Relaxed structures: I4/mmm HfH2(101) on Fm-3m Cu(100)

7 cells of HfH2(101) on 11 of Cu(100), with [10-1] along [01-3]; the film is strained by +4.9% and +0.2% in the plane and −2.2% along its normal. The learned potential PET-MAD placed the film on the substrate, for up to three pairs of terminations. DFT then relaxed up to 6 Å on each side of the interface, with the rest of the substrate held and the rest of the film rigid, and the same atoms of each slab alone.

The interface (77 Cu, 56 H and 28 Hf atoms), relaxed in r2SCAN+rVV10:
161
Lattice="2.5239 5.0479 0 -10.0957 7.5718 0 0 0 35.84" pbc="T T F"
Cu -2.524 2.523 7.118
Cu 0 2.523 7.118
Cu -5.048 5.047 7.118
Cu -2.524 5.047 7.118
Cu 0 5.047 7.118
Cu 2.524 5.047 7.118
Cu -7.572 7.571 7.118
Cu -5.048 7.571 7.118
Cu -2.524 7.57 7.118
Cu -7.572 10.095 7.118
Cu -5.048 10.095 7.118
Cu -1.263 1.261 8.836
Cu -3.787 3.785 8.836
Cu -1.263 3.784 8.836
Cu 1.261 3.784 8.836
Cu -6.31 6.308 8.836
Cu -3.787 6.308 8.836
Cu -1.263 6.308 8.836
Cu -8.834 8.832 8.836
Cu -6.31 8.832 8.836
Cu -3.787 8.832 8.836
Cu -6.31 11.356 8.836
Cu 0.001 0.001 10.614
Cu -2.523 2.525 10.614
Cu 0.001 2.525 10.614
Cu -5.047 5.049 10.614
Cu -2.523 5.049 10.614
Cu 0.001 5.049 10.614
Cu -7.571 7.573 10.614
Cu -5.047 7.573 10.614
Cu -2.523 7.573 10.614
Cu -7.571 10.097 10.614
Cu -5.047 10.097 10.614
Cu -1.262 1.262 12.367
Cu -3.786 3.786 12.367
Cu -1.262 3.786 12.367
Cu 1.262 3.786 12.367
Cu -6.31 6.31 12.367
Cu -3.786 6.31 12.367
Cu -1.262 6.31 12.367
Cu -8.834 8.834 12.367
Cu -6.31 8.834 12.367
Cu -3.786 8.834 12.367
Cu -6.31 11.358 12.367
Cu -0.034 2.564 14.115
Cu -0.024 5.099 14.149
Cu 2.491 5.05 14.089
Cu -5.006 7.528 14.124
Cu -7.561 7.564 14.105
Cu -7.588 10.087 14.109
Cu -5.013 10.075 14.097
Cu -2.536 2.554 14.184
Cu -5.022 5.013 14.165
Cu -2.525 5.057 14.186
Cu -2.515 7.562 14.19
Cu -8.911 8.827 15.789
Cu -6.248 8.803 15.791
Cu -6.311 11.341 15.771
Cu -1.233 1.291 15.923
Cu 1.235 3.822 15.859
Cu -6.304 6.273 15.876
Cu -3.777 3.789 16.027
Cu -1.226 3.843 15.966
Cu -3.798 6.28 15.994
Cu -1.247 6.351 16.017
Cu -3.817 8.813 15.953
Cu -7.606 7.628 17.432
Cu -7.583 10.016 17.382
Cu 0.105 2.511 17.75
Cu -2.352 2.575 17.735
Cu -5.173 5.006 17.742
Cu 0.128 5.107 17.734
Cu -5.15 7.54 17.741
Cu -5.191 10.193 17.703
Cu -7.494 12.479 17.666
Cu -2.473 5.091 17.812
Cu -2.6 7.59 17.764
H -9.366 7.05 19.418
H 0.39 2.62 19.476
H -2.854 4.145 19.468
H -5.948 5.531 19.454
H 0.001 5.824 19.47
H -3.121 7.408 19.491
H -6.373 8.797 19.613
Hf -7.22 7.051 19.942
Hf -0.561 0.946 20.038
Hf -0.911 4.125 20.024
Hf -1.177 7.428 20.035
Hf -4.363 8.919 20.006
Hf -7.611 10.337 19.961
Hf -4.015 5.731 20.052
H -8.557 8.583 20.638
H -1.769 2.431 20.725
H -4.908 3.944 20.714
H 1.124 4.223 20.675
H -2.058 5.705 20.73
H -5.301 7.189 20.713
H -5.663 10.423 20.688
H -7.461 6.978 22.029
H -7.825 10.194 22.032
H -0.623 0.812 22.066
H -0.984 4.067 22.067
H -4.218 5.528 22.082
H -1.336 7.322 22.082
H -4.585 8.788 22.054
Hf -1.873 2.346 22.743
Hf 1.012 4.135 22.718
Hf -2.229 5.603 22.749
Hf -5.475 7.06 22.728
Hf -8.714 8.483 22.707
Hf -2.59 8.852 22.737
Hf -5.832 10.313 22.72
H 0.098 2.394 23.338
H -3.144 3.851 23.34
H -6.39 5.305 23.334
H -0.256 5.641 23.339
H -3.508 7.102 23.343
H -6.752 8.553 23.326
H -7.12 11.786 23.334
H -2.126 2.148 24.73
H 0.758 3.95 24.73
H -2.487 5.393 24.73
H -5.732 6.835 24.73
H -8.977 8.277 24.73
H -2.847 8.638 24.73
H -6.092 10.08 24.73
Hf -0.141 2.209 25.348
Hf -3.386 3.652 25.348
Hf -6.631 5.094 25.348
Hf -0.501 5.454 25.348
Hf -3.746 6.897 25.348
Hf -6.991 8.339 25.348
Hf -7.352 11.584 25.348
H -1.424 3.711 26.025
H -4.669 5.153 26.025
H 1.461 5.513 26.025
H -7.914 6.595 26.025
H -1.785 6.956 26.025
H -5.03 8.398 26.025
H -8.275 9.84 26.025
H -0.399 2.01 27.407
H -3.644 3.453 27.407
H -0.759 5.255 27.407
H -4.005 6.698 27.407
H -7.25 8.14 27.407
H -4.365 9.943 27.407
H -7.61 11.385 27.407
Hf -1.682 3.506 28.001
Hf -4.927 4.948 28.001
Hf 1.202 5.309 28.001
Hf -8.172 6.391 28.001
Hf -2.043 6.751 28.001
Hf -5.288 8.193 28.001
Hf -8.533 9.636 28.001
H 0.344 3.602 28.773
H -2.901 5.044 28.773
H -6.146 6.486 28.773
H -0.016 6.847 28.773
H -9.391 7.928 28.773
H -3.261 8.289 28.773
H -6.506 9.731 28.773

The strained slab of I4/mmm HfH2(101) alone (56 H and 28 Hf atoms), relaxed in r2SCAN+rVV10:
84
Lattice="2.5239 5.0479 0 -10.0957 7.5718 0 0 0 23.04" pbc="T T F"
H 0.569 2.839 6.762
H -2.676 4.281 6.762
H -5.921 5.724 6.762
H 0.208 6.084 6.762
H -9.166 7.166 6.762
H -3.037 7.526 6.762
H -6.282 8.969 6.762
Hf -0.293 1.147 7.582
Hf -0.654 4.393 7.582
Hf -3.899 5.835 7.582
Hf -7.144 7.277 7.582
Hf -1.014 7.638 7.582
Hf -4.259 9.08 7.582
Hf -7.504 10.522 7.582
H -1.571 2.635 8.131
H -4.816 4.078 8.131
H 1.314 4.438 8.131
H -1.932 5.88 8.131
H -5.177 7.323 8.131
H -8.422 8.765 8.131
H -5.537 10.568 8.131
H -0.521 0.927 9.532
H -0.882 4.172 9.532
H -4.127 5.614 9.532
H -7.372 7.057 9.532
H -1.242 7.417 9.532
H -4.487 8.859 9.532
H -7.732 10.302 9.531
Hf -1.811 2.408 10.205
Hf -5.056 3.85 10.205
Hf 1.073 4.21 10.205
Hf -2.172 5.653 10.205
Hf -5.417 7.095 10.205
Hf -8.662 8.537 10.205
Hf -5.777 10.34 10.205
H 0.165 2.474 10.826
H -3.08 3.916 10.826
H -6.325 5.359 10.826
H -0.195 5.719 10.826
H -3.44 7.161 10.826
H -6.685 8.604 10.826
H -7.046 11.849 10.826
H -2.074 2.212 12.206
H 0.811 4.014 12.206
H -2.434 5.457 12.206
H -5.679 6.899 12.206
H -8.925 8.341 12.206
H -2.795 8.702 12.206
H -6.04 10.144 12.206
Hf -0.088 2.273 12.825
Hf -3.333 3.716 12.825
Hf -6.578 5.158 12.825
Hf -0.449 5.518 12.825
Hf -3.694 6.961 12.825
Hf -6.939 8.403 12.825
Hf -7.3 11.648 12.825
H -1.372 3.775 13.502
H -4.617 5.217 13.502
H 1.513 5.577 13.502
H -7.862 6.659 13.502
H -1.732 7.02 13.502
H -4.977 8.462 13.502
H -8.222 9.904 13.502
H -0.347 2.074 14.883
H -3.592 3.517 14.883
H -0.707 5.319 14.883
H -3.952 6.762 14.883
H -7.197 8.204 14.883
H -4.313 10.007 14.883
H -7.558 11.449 14.883
Hf -1.63 3.57 15.478
Hf -4.875 5.012 15.478
Hf 1.254 5.373 15.478
Hf -8.12 6.454 15.478
Hf -1.991 6.815 15.478
Hf -5.236 8.257 15.478
Hf -8.481 9.7 15.478
H 0.396 3.665 16.25
H -2.849 5.108 16.25
H -6.094 6.55 16.25
H 0.036 6.911 16.25
H -9.339 7.992 16.25
H -3.209 8.353 16.25
H -6.454 9.795 16.25
